Relaxed surfaces of GdCuO3 (R-3c)

Miller indices refer to the conventional cell with roughly a = 5.5 Å, c = 12.7 Å. A slab's termination, or an adsorbate's site, needn't be the most stable one. Unless it was free, the lattice is the bulk crystal's, which may come from another functional.

A (01-15) slab (10 Cu, 10 Gd and 30 O atoms, net moment 2 μB), relaxed in r2SCAN+rVV10+U with the first 17 atoms held:
50
Lattice="5.4331 0 0 2.7165 8.9003 0 0 0 26.3251" pbc="T T F"
O 3.853 3.838 11.208
Cu 2.717 5.364 11.586
O 7.011 6.888 11.959
Gd 2.717 2.105 12.148
O 5.874 2.1 12.141
O 4.296 6.215 12.32
Cu 5.433 7.741 12.699
O 3.855 0.365 13.072
O 2.275 4.477 13.253
Gd 5.433 4.483 13.261
O 3.853 8.593 13.433
Cu 5.433 1.218 13.811
O 4.294 2.743 14.184
Gd 2.717 6.86 14.374
O 5.874 6.855 14.366
O 1.58 2.07 14.546
Cu 2.717 3.596 14.924
O 2.835 1.833 7.695
Gd 4.994 1.446 7.982
O 6.9 5.63 8.189
O 6.347 8.12 8.41
O 4.971 3.572 8.648
Cu 2.448 7.09 8.554
O 3.446 8.619 8.834
Gd 2.636 3.823 8.949
Cu 2.533 0.581 9.229
O 3.38 6 9.707
O 1.516 2.043 9.906
Gd 5.517 6.328 9.92
O 4.168 1.41 10.117
Cu 5.386 2.978 10.464
O 6.55 4.497 10.848
O 5.041 8.505 10.941
Gd 2.777 8.738 11.205
O 3.887 5.098 15.24
O 4.968 0.314 15.382
Gd 2.673 0.261 15.598
O 6.595 4.486 15.664
Cu 5.384 5.977 16.168
O 4.086 7.444 16.328
O 3.214 2.766 16.589
Gd 5.5 2.763 16.701
O 7.094 6.817 16.768
Cu 2.655 8.384 17.161
O 1.13 0.863 17.407
Gd 2.694 4.943 17.526
O 3.828 0.408 17.707
O 4.894 4.865 17.681
Cu 2.687 1.814 18.178
O 1.606 3.244 18.49

A (02-27) slab (16 Cu, 16 Gd and 48 O atoms), relaxed in r2SCAN+rVV10+U with the first 30 atoms held:
80
Lattice="5.4331 0 0 2.7165 13.8351 0 0 0 26.6082" pbc="T T F"
O 6.57 6.118 11.269
Cu 5.433 7.685 11.397
O 4.294 9.249 11.52
Gd 2.717 2.034 11.76
O 4.992 2.027 11.754
O 7.013 8.643 11.985
Cu 2.717 10.21 12.113
O 3.855 11.775 12.236
O 3.158 4.553 12.469
Gd 5.433 4.559 12.476
O 6.57 11.169 12.701
Cu 5.433 12.736 12.829
O 1.578 0.465 12.951
Gd 2.717 7.085 13.192
O 4.992 7.078 13.185
O 7.013 13.694 13.416
Cu 5.433 1.426 13.544
O 1.139 2.99 13.667
O 3.158 9.603 13.901
Gd 5.433 9.61 13.908
O 3.853 2.384 14.132
Cu 2.717 3.951 14.26
O 1.578 5.516 14.383
Gd 2.717 12.135 14.623
O 4.992 12.129 14.617
O 4.296 4.909 14.848
Cu 5.433 6.476 14.976
O 6.572 8.041 15.099
O 0.441 0.819 15.333
Gd 2.717 0.826 15.339
O 4.398 7.527 7.88
O 7.098 9.885 7.884
Cu 5.561 8.904 7.988
O 5.736 3.576 8.13
Gd 2.469 3.308 8.523
Cu 2.733 11.344 8.481
O 4.2 10.124 8.565
O 2.324 5.556 8.781
Gd 5.433 5.786 9.017
O 6.79 12.567 8.951
Cu 2.645 0.062 9.09
O 4 12.547 9.201
O 3.747 1.604 9.362
Gd 2.916 8.44 9.508
O 6.111 8.041 9.584
O 1.292 1.245 9.758
Cu 5.357 2.623 9.832
O 4.209 4.148 10.141
Gd 5.42 11.075 10.337
O 2.281 10.68 10.373
O 1.499 3.64 10.595
Cu 2.697 5.194 10.676
O 3.868 6.719 10.791
Gd 2.689 13.453 10.893
O 5.827 13.349 11.113
O 3.87 7.464 15.576
Cu 2.69 8.994 15.727
O 6.98 10.558 15.825
O 2.235 3.299 15.972
Gd 5.35 3.146 16.137
O 4.253 9.965 16.271
Cu 5.377 11.489 16.391
O 6.6 13.001 16.55
Gd 2.85 5.83 16.752
O 6.12 6.204 16.87
O 3.847 12.506 16.928
Cu 5.435 0.213 17.255
O 4.079 1.6 17.297
Gd 5.43 8.359 17.379
O 1.629 1.158 17.72
O 2.243 8.673 17.658
O 3.886 4.172 17.816
Cu 2.622 2.791 17.852
Gd 2.521 10.954 17.946
O 1.022 3.824 18.189
Cu 5.364 5.28 18.296
O 5.678 11.006 18.343
O 4.273 6.717 18.446
Gd 5.567 13.327 18.577
O 7.722 13.06 18.983

A (1 0 -1 10) slab (18 Cu, 18 Gd and 54 O atoms), relaxed in r2SCAN+rVV10+U with the first 36 atoms held:
90
Lattice="5.4331 0 0 0 16.2389 0 0 0 26.2555" pbc="T T F"
O 3.853 7.033 11.248
O 4.296 15.153 11.248
Cu 2.717 2.606 11.349
Cu 0 10.726 11.349
O 1.139 6.295 11.446
O 1.578 14.415 11.446
Gd 0 4.395 11.965
O 3.158 4.394 11.956
Gd 2.717 12.515 11.965
O 4.992 12.514 11.956
O 1.137 2.489 12.467
O 1.58 10.608 12.467
Cu 2.717 6.181 12.569
Cu 0 14.301 12.569
O 3.855 1.751 12.665
O 4.294 9.871 12.665
Gd 0 7.97 13.185
O 2.275 7.969 13.176
O 0.441 16.089 13.176
Gd 2.717 16.09 13.185
O 4.296 6.064 13.687
O 3.853 14.184 13.687
Cu 0 1.637 13.788
Cu 2.717 9.756 13.788
O 1.578 5.326 13.885
O 1.139 13.446 13.885
Gd 2.717 3.426 14.405
O 4.992 3.425 14.395
Gd 0 11.546 14.405
O 3.158 11.544 14.395
O 1.58 1.52 14.907
O 1.137 9.639 14.907
Cu 0 5.212 15.008
Cu 2.717 13.331 15.008
O 4.294 0.782 15.105
O 3.855 8.901 15.105
O 0.559 2.219 7.701
O 2.126 10.327 7.724
O 3.766 3.964 7.939
O 4.339 12.097 7.931
Cu 0.064 0.488 8.071
Cu 2.506 8.562 8.076
Gd 2.798 2.068 8.476
Gd 5.289 10.203 8.48
O 3.786 0.019 8.63
Cu 0.002 3.736 8.719
Cu 2.671 11.862 8.714
O 4.205 8.214 8.769
O 1.665 7.159 8.877
O 0.921 15.411 9.014
Gd 2.83 5.402 9.624
Gd 5.273 13.537 9.626
O 5.065 5.259 9.694
O 3.037 13.39 9.678
O 1.554 3.511 9.805
O 1.119 11.645 9.793
Cu 0.047 7.162 9.99
Cu 2.634 15.293 9.989
O 4.27 2.622 10.243
O 3.864 10.788 10.264
O 2.243 0.832 10.689
O 0.495 8.95 10.655
Gd 5.418 0.819 10.961
Gd 2.758 8.954 10.951
O 0.428 6.994 15.641
O 2.288 15.113 15.643
Gd 2.718 7.112 15.904
Gd 5.431 15.232 15.905
O 3.928 5.159 16.108
O 4.221 13.279 16.108
Cu 2.665 0.695 16.324
Cu 0.052 8.815 16.325
O 1.126 4.254 16.436
O 1.59 12.373 16.435
O 3.098 2.589 16.664
O 5.05 10.709 16.663
Gd 5.326 2.344 16.796
Gd 2.823 10.462 16.796
O 1.056 0.513 17.322
O 1.66 8.632 17.322
Cu 2.718 4.226 17.46
O 4.282 7.943 17.511
Cu 5.432 12.346 17.46
O 3.867 16.062 17.512
Gd 5.414 6.062 17.847
Gd 2.736 14.181 17.848
O 2.25 5.908 18.005
O 0.468 14.027 18.006
O 4.356 4.094 18.337
O 3.794 12.212 18.337

A (01-11) slab (14 Cu, 14 Gd and 42 O atoms, net moment 2 μB), relaxed in r2SCAN+rVV10+U with the first 25 atoms held:
70
Lattice="5.4331 0 0 -2.7165 13.4765 0 0 0 25.308" pbc="T T F"
O 4.294 3.145 11.004
Cu 2.717 4.274 10.997
O 1.137 5.399 10.985
O 3.158 9.75 11.364
Gd 0 9.759 11.366
O 3.855 0.626 11.739
Cu 0 1.755 11.731
O 1.58 2.879 11.72
O -0.441 7.23 12.099
Gd 2.717 7.239 12.101
O 1.137 0.359 12.455
O 1.578 11.582 12.474
Cu 0 12.711 12.466
Gd 0 4.719 12.836
O 3.158 4.71 12.834
O 1.139 9.062 13.209
Cu 2.717 10.191 13.201
O -1.137 11.315 13.19
O -0.441 2.19 13.569
Gd 2.717 2.199 13.571
O 1.578 6.542 13.944
Cu 0 7.671 13.936
O -1.58 8.796 13.925
O 0.441 13.147 14.304
Gd 2.717 13.156 14.306
O 2.365 8.342 7.662
Gd 0.163 8.841 8.016
O 4.504 2.234 8.089
O -0.906 13.402 8.112
Cu 0.176 0.743 8.189
O 0.251 6.165 8.361
O -1.313 10.559 8.521
Gd 2.505 6.347 8.666
Cu 0.034 11.891 8.742
O 1.52 13.063 8.915
O 2.283 3.847 9.076
Gd 0.028 3.872 9.208
O 1.165 10.395 9.339
Cu 2.806 9.331 9.384
Gd 2.945 1.435 9.645
O -1.11 8.178 9.648
O 0.618 1.223 9.993
O 1.543 7.899 10.163
Cu -0.038 6.743 10.281
O 3.807 5.696 10.361
O -0.424 12.071 10.738
Gd 2.745 12.307 10.672
O -1.101 6.277 14.615
O 1.194 3.973 14.713
Cu 2.714 5.214 14.657
O 2.314 10.747 14.909
Gd 0.023 10.744 15.094
O 3.815 3.785 15.243
Cu -0.107 2.639 15.535
O 1.522 1.526 15.579
O 0.616 8.166 15.722
Gd 2.929 8.113 15.987
O -1.497 12.395 16.128
Cu 2.699 0.119 16.3
O 3.973 1.473 16.437
Gd 0.079 5.668 16.428
O 2.357 5.662 16.556
O 1.167 12.129 16.611
O -1.251 9.916 16.835
Gd 2.484 3.203 16.897
Cu 2.752 11.133 16.919
O 0.282 3.579 17.248
Cu 0.18 8.753 17.486
O 1.766 9.634 17.529
O -0.948 7.347 17.585

A (01-11) slab (14 Cu, 14 Gd and 42 O atoms, net moment 2 μB), relaxed in r2SCAN+rVV10+U with the first 25 atoms held:
70
Lattice="5.4331 0 0 -2.7165 13.4765 0 0 0 25.3138" pbc="T T F"
O 0.441 6.353 11.008
Gd 2.717 6.362 11.01
O -1.578 10.705 11.383
Cu 0 11.834 11.375
O 1.58 12.958 11.364
Gd 0 3.842 11.745
O 2.275 3.833 11.743
O -1.139 8.185 12.118
Cu 2.717 9.314 12.11
O 1.137 10.438 12.099
O 0.441 1.313 12.478
Gd 2.717 1.322 12.48
Cu 0 6.794 12.845
O 1.58 7.918 12.834
O 3.855 5.665 12.853
O -0.441 12.27 13.213
Gd 2.717 12.279 13.215
O 4.294 3.145 13.588
Cu 2.717 4.274 13.58
O 1.137 5.399 13.569
O 3.158 9.75 13.948
Gd 0 9.759 13.95
O 3.855 0.626 14.323
Cu 0 1.755 14.315
O 1.58 2.879 14.304
O -0.947 12.172 7.729
O 1.766 9.891 7.773
Cu 0.181 10.765 7.825
O 3.005 2.462 8.064
Gd -0.227 2.839 8.422
Cu 2.747 8.392 8.397
O -1.257 9.606 8.481
O 1.154 7.408 8.684
O 5.072 0.37 8.758
Gd 2.789 0.381 8.886
O 1.261 4.565 8.906
Cu -0.014 5.927 9.028
O 3.927 7.126 9.185
Gd 2.927 11.416 9.326
O 0.615 11.335 9.592
O 4.236 4.513 9.74
Cu 2.614 3.394 9.783
O 1.111 2.233 10.061
Gd 0.014 8.782 10.22
O 2.302 8.755 10.405
O 3.917 2.061 10.6
Cu -0.001 0.817 10.655
O -1.102 13.225 10.696
Gd 2.754 7.204 14.645
O -0.419 7.434 14.56
O 1.088 0.329 14.949
Cu -0.037 12.763 15.032
O 1.544 11.609 15.149
O 3.334 4.803 15.32
Gd 0.232 4.608 15.669
O -1.105 11.321 15.661
Cu 2.811 10.172 15.935
O 1.166 9.115 15.979
Gd 2.748 2.17 16.105
O -0.432 2.184 16.234
O 1.528 6.453 16.401
Cu 0.047 7.619 16.587
Gd 2.503 13.163 16.647
O -1.308 8.943 16.803
O 0.252 13.343 16.949
Cu 2.9 5.285 17.126
O 1.79 3.796 17.225
O -0.896 6.103 17.194
Gd 0.166 10.665 17.3
O 2.372 11.165 17.65

A (12-35) slab (16 Cu, 16 Gd and 48 O atoms), relaxed in r2SCAN+rVV10+U with the first 30 atoms held:
80
Lattice="5.2497 0 0 -2.4382 14.0969 0 0 0 26.8953" pbc="T T F"
O 0.283 7.174 11.445
Gd 2.899 6.751 11.568
O -0.709 14.093 11.797
O -1.166 11.309 11.935
Cu 0.373 12.489 11.927
O 1.915 13.666 11.916
O 1.459 10.887 12.052
Gd 0.274 4.133 12.295
O 2.907 3.707 12.408
Cu 2.998 9.872 12.654
O 0.283 1.94 12.899
Gd 2.899 1.516 13.022
O -0.709 8.858 13.252
O 4.084 6.075 13.389
Cu 0.373 7.254 13.381
O 1.915 8.431 13.37
O 1.459 5.652 13.506
Gd -2.164 12.995 13.749
O 0.469 12.569 13.862
Cu 2.998 4.637 14.108
O 3.094 10.802 14.353
Gd 0.461 10.378 14.476
O 4.54 3.623 14.706
O 4.084 0.84 14.843
Cu 0.373 2.02 14.835
O 1.915 3.196 14.824
O 1.459 0.417 14.96
Gd 3.086 7.76 15.203
O 0.469 7.334 15.316
Cu 0.56 13.499 15.562
O 0.283 5.076 7.941
Gd 2.544 5.538 8.213
O -1.065 12.682 8.376
O 2.804 3.189 8.489
Cu 0.133 11.373 8.631
O 1.344 7.488 8.686
Gd -0.127 3.069 8.872
Cu 2.71 8.736 8.928
O -1.137 10.032 9.05
O 1.524 10.241 9.088
O 0.136 0.675 9.207
O 3.743 7.132 9.232
Gd 2.383 0.509 9.458
Cu 0.163 6.243 9.625
O 0.784 12.59 9.913
Gd 2.869 11.827 10.058
O 1.727 5.206 10.3
O 4.341 4.722 10.364
Cu 2.766 3.576 10.496
O 1.171 2.561 10.625
O 3.755 1.957 10.721
Gd 0.172 9.331 10.855
O 2.974 8.911 11.038
Cu 0.118 1.021 11.191
O 3.068 5.533 15.776
Gd 0.45 5.148 16.061
O 2.154 12.583 16.188
O 1.636 9.689 16.325
Cu 3.141 10.942 16.305
O -0.484 12.007 16.268
O -1.016 9.307 16.436
O 0.369 2.082 16.689
Gd 3.113 2.583 16.721
Cu 0.528 8.246 17.078
O 3.084 0.316 17.2
O 2.139 7.272 17.492
Gd -1.704 14.045 17.577
O 1.718 4.314 17.737
O 4.364 4.147 17.791
Cu 3.151 5.629 17.757
O -0.656 6.853 17.759
Gd 0.687 11.372 18.086
O 3.002 11.067 18.291
Cu 0.519 3.012 18.476
Gd 3.359 8.859 18.514
O 1.988 1.906 18.723
O 0.354 9.271 18.791
Cu 3.237 0.518 19.13
O 4.806 1.442 19.058
O -0.246 13.118 19.196

A (12-35) slab (16 Cu, 16 Gd and 48 O atoms, net moment 2 μB), relaxed in r2SCAN+rVV10+U with the first 30 atoms held:
80
Lattice="5.2497 0 0 -2.4382 14.0969 0 0 0 26.8953" pbc="T T F"
O 0.283 7.174 11.445
Gd 2.899 6.751 11.568
O -0.709 14.093 11.797
O -1.166 11.309 11.935
Cu 0.373 12.489 11.927
O 1.915 13.666 11.916
O 1.459 10.887 12.052
Gd 0.274 4.133 12.295
O 2.907 3.707 12.408
Cu 2.998 9.872 12.654
O 0.283 1.94 12.899
Gd 2.899 1.516 13.022
O -0.709 8.858 13.252
O 4.084 6.075 13.389
Cu 0.373 7.254 13.381
O 1.915 8.431 13.37
O 1.459 5.652 13.506
Gd -2.164 12.995 13.749
O 0.469 12.569 13.862
Cu 2.998 4.637 14.108
O 3.094 10.802 14.353
Gd 0.461 10.378 14.476
O 4.54 3.623 14.706
O 4.084 0.84 14.843
Cu 0.373 2.02 14.835
O 1.915 3.196 14.824
O 1.459 0.417 14.96
Gd 3.086 7.76 15.203
O 0.469 7.334 15.316
Cu 0.56 13.499 15.562
O 0.287 5.082 7.951
Gd 2.533 5.566 8.241
O -1.037 12.722 8.357
O 2.801 3.188 8.494
Cu 0.155 11.423 8.65
O 1.345 7.498 8.81
Gd -0.132 3.079 8.872
Cu 2.737 8.768 8.982
O -1.102 10.083 9.079
O 1.545 10.307 9.095
O 0.12 0.669 9.217
O 3.766 7.128 9.262
Gd 2.383 0.545 9.437
Cu 0.156 6.226 9.642
O 0.792 12.646 9.93
Gd 2.887 11.893 10.047
O 1.728 5.194 10.325
O 4.342 4.706 10.373
Cu 2.765 3.57 10.5
O 1.168 2.552 10.621
O 3.753 1.954 10.733
Gd 0.212 9.331 10.813
O 2.941 8.926 11.029
Cu 0.115 1.022 11.189
O 3.082 5.532 15.776
Gd 0.462 5.153 16.062
O 2.137 12.573 16.204
O 1.628 9.699 16.328
Cu 3.142 10.929 16.311
O -0.489 12.008 16.272
O -1.017 9.305 16.444
O 0.432 2.048 16.705
Gd 3.132 2.619 16.692
Cu 0.538 8.24 17.084
O 3.009 0.375 17.191
O 2.154 7.276 17.484
Gd -1.732 13.972 17.522
O 1.742 4.325 17.723
O 4.41 4.121 17.791
Cu 3.176 5.622 17.765
O -0.642 6.863 17.78
Gd 0.693 11.35 18.085
O 3.018 11.069 18.292
Cu 0.572 2.986 18.468
Gd 3.375 8.839 18.524
O 0.369 9.267 18.803
O 2.194 2.147 18.885
O 4.922 1.337 19.026
Cu 3.212 0.597 19.102
O -0.207 13.143 19.172

A (1 0 -1 10) slab (18 Cu, 18 Gd and 54 O atoms), relaxed in r2SCAN+rVV10+U with the first 36 atoms held:
90
Lattice="5.4331 0 0 0 16.2389 0 0 0 26.3571" pbc="T T F"
O 1.137 0.551 11.248
O 1.58 8.67 11.248
Cu 2.717 4.243 11.349
Cu 0 12.362 11.349
O 4.294 7.932 11.446
O 3.855 16.052 11.446
Gd 0 6.032 11.965
O 2.275 6.031 11.956
O 0.441 14.15 11.956
Gd 2.717 14.152 11.965
O 4.296 4.126 12.467
O 3.853 12.245 12.467
Cu 2.717 7.818 12.569
Cu 0 15.937 12.569
O 1.578 3.388 12.665
O 1.139 11.507 12.665
Gd 2.717 1.488 13.185
O 4.992 1.487 13.176
Gd 0 9.607 13.185
O 3.158 9.606 13.176
O 1.137 7.701 13.687
O 1.58 15.82 13.687
Cu 0 3.274 13.788
Cu 2.717 11.393 13.788
O 3.855 6.963 13.885
O 4.294 15.083 13.885
O 0.441 5.062 14.395
Gd 2.717 5.063 14.405
Gd 0 13.182 14.405
O 2.275 13.181 14.395
O 3.853 3.157 14.907
O 4.296 11.276 14.907
Cu 0 6.849 15.008
Cu 2.717 14.968 15.008
O 1.139 2.419 15.105
O 1.578 10.538 15.105
O 4.829 3.83 7.752
O 1.609 5.626 7.934
O 1.015 13.518 7.971
Cu 5.234 2.059 8.064
O 3.13 11.662 8.336
Gd 2.572 3.746 8.48
Gd 0.012 11.582 8.519
Cu 5.387 5.363 8.744
O 1.505 1.743 8.768
Cu 2.696 13.378 8.821
O 4.416 0.661 8.9
O 1.119 9.588 8.91
O 3.812 9.02 9.086
Gd 2.573 7.172 9.542
Gd 0.127 15.071 9.574
O 0.347 6.856 9.72
O 2.344 15.027 9.652
O 3.801 5.197 9.81
O 4.255 13.264 9.898
Cu 2.77 0.663 9.983
Cu 5.366 8.775 10.095
O 1.14 4.278 10.271
O 1.482 12.437 10.278
Gd 2.702 10.55 10.555
O 3.215 2.453 10.673
O 5.009 10.6 10.751
Gd 0.044 2.444 10.909
Gd 0.049 0.525 15.449
O 5.005 8.611 15.607
O 3.218 0.516 15.691
Gd 2.699 8.659 15.809
O 1.485 6.772 16.078
O 1.133 14.924 16.079
Cu 5.364 10.435 16.264
Cu 2.767 2.31 16.375
O 4.251 5.945 16.457
O 3.8 14.008 16.547
O 0.346 12.35 16.642
O 2.339 4.183 16.705
Gd 0.124 4.143 16.787
Gd 2.57 12.033 16.817
O 3.808 10.19 17.274
O 1.121 9.623 17.446
O 4.401 2.326 17.476
Cu 2.694 5.83 17.541
O 1.484 1.219 17.573
Cu 5.384 13.845 17.615
Gd 0.009 7.628 17.839
Gd 2.57 15.463 17.873
O 3.129 7.544 18.027
Cu 5.22 0.92 18.294
O 1.009 5.69 18.386
O 1.606 13.585 18.423
O 4.827 15.383 18.601

A (13-44) slab (18 Cu, 18 Gd and 54 O atoms, net moment 2.4 μB), relaxed in r2SCAN+rVV10+U with the first 32 atoms held:
90
Lattice="7.5549 0 0 0.5186 11.8104 0 0 0 26.0383" pbc="T T F"
O 7.301 5.249 11.112
O 4.158 5.83 11.308
O 5.536 1.221 11.42
O 3.783 11.356 11.502
Cu 3.648 1.421 11.813
Cu 7.425 1.421 11.813
Gd 2.022 7.321 11.816
Gd 5.8 7.321 11.816
O 4.028 3.298 12.12
O 1.759 1.627 12.203
O 3.653 8.827 12.318
O 0.51 9.408 12.514
O 1.888 4.798 12.626
O 7.171 3.123 12.708
Cu 3.778 4.998 13.019
Cu 7.555 4.998 13.019
Gd 2.152 10.899 13.022
Gd 5.929 10.899 13.022
O 0.38 6.876 13.326
O 5.666 5.204 13.409
O 7.041 0.594 13.524
O 3.898 1.175 13.72
O 5.796 8.376 13.832
O 3.523 6.701 13.914
Gd 1.763 2.666 14.228
Gd 5.54 2.666 14.228
Cu 3.907 8.576 14.225
Cu 7.685 8.576 14.225
O 4.287 10.453 14.532
O 2.018 8.781 14.615
O 3.394 4.171 14.73
O 0.25 4.752 14.926
O 7.476 7.185 7.642
O 1.916 2.12 7.888
O 7.483 0.61 8.003
O 3.77 7.69 8.012
Cu 7.551 2.423 8.128
Cu 3.681 2.604 8.227
Gd 1.676 8.253 8.33
Gd 5.829 8.43 8.437
O 5.597 2.331 8.495
O 7.546 9.985 8.683
O 7.719 4.169 8.784
O 4.333 10.617 8.838
Cu 3.774 6.07 8.946
O 3.753 4.252 9.214
Gd 1.794 0.192 9.298
Gd 5.716 0.15 9.341
Cu 7.515 6.057 9.288
O 5.587 6.361 9.379
O 1.964 6.262 9.578
O 3.31 1.732 9.967
O 0.181 2.315 10.228
O 2.177 9.356 10.222
O 7.573 7.773 10.301
Gd 5.681 3.738 10.469
Gd 1.882 3.843 10.515
Cu 3.999 9.702 10.548
Cu 7.818 9.659 10.6
O 5.863 9.648 10.916
O 0.672 11.539 10.904
O 1.694 0.347 15.125
O 7.401 10.271 15.129
Cu 7.295 0.335 15.437
Cu 3.56 0.289 15.49
Gd 5.68 6.152 15.534
Gd 1.874 6.249 15.574
O 7.54 2.222 15.74
O 5.381 0.644 15.809
O 7.371 7.701 15.813
O 4.242 8.263 16.071
O 5.591 3.729 16.469
O 1.973 3.626 16.664
Gd 1.847 9.835 16.7
Gd 5.773 9.787 16.738
Cu 7.597 3.936 16.756
O 3.806 5.732 16.824
Cu 3.782 3.918 17.097
O 7.407 5.817 17.247
O 3.745 11.184 17.201
O 0.011 0.006 17.355
O 1.964 7.654 17.544
Gd 1.726 1.555 17.604
Gd 5.883 1.737 17.709
Cu 3.875 7.38 17.816
Cu 7.567 7.56 17.907
O 3.787 2.299 18.023
O 7.637 9.374 18.037
O 5.647 7.858 18.135
O 7.634 2.804 18.4
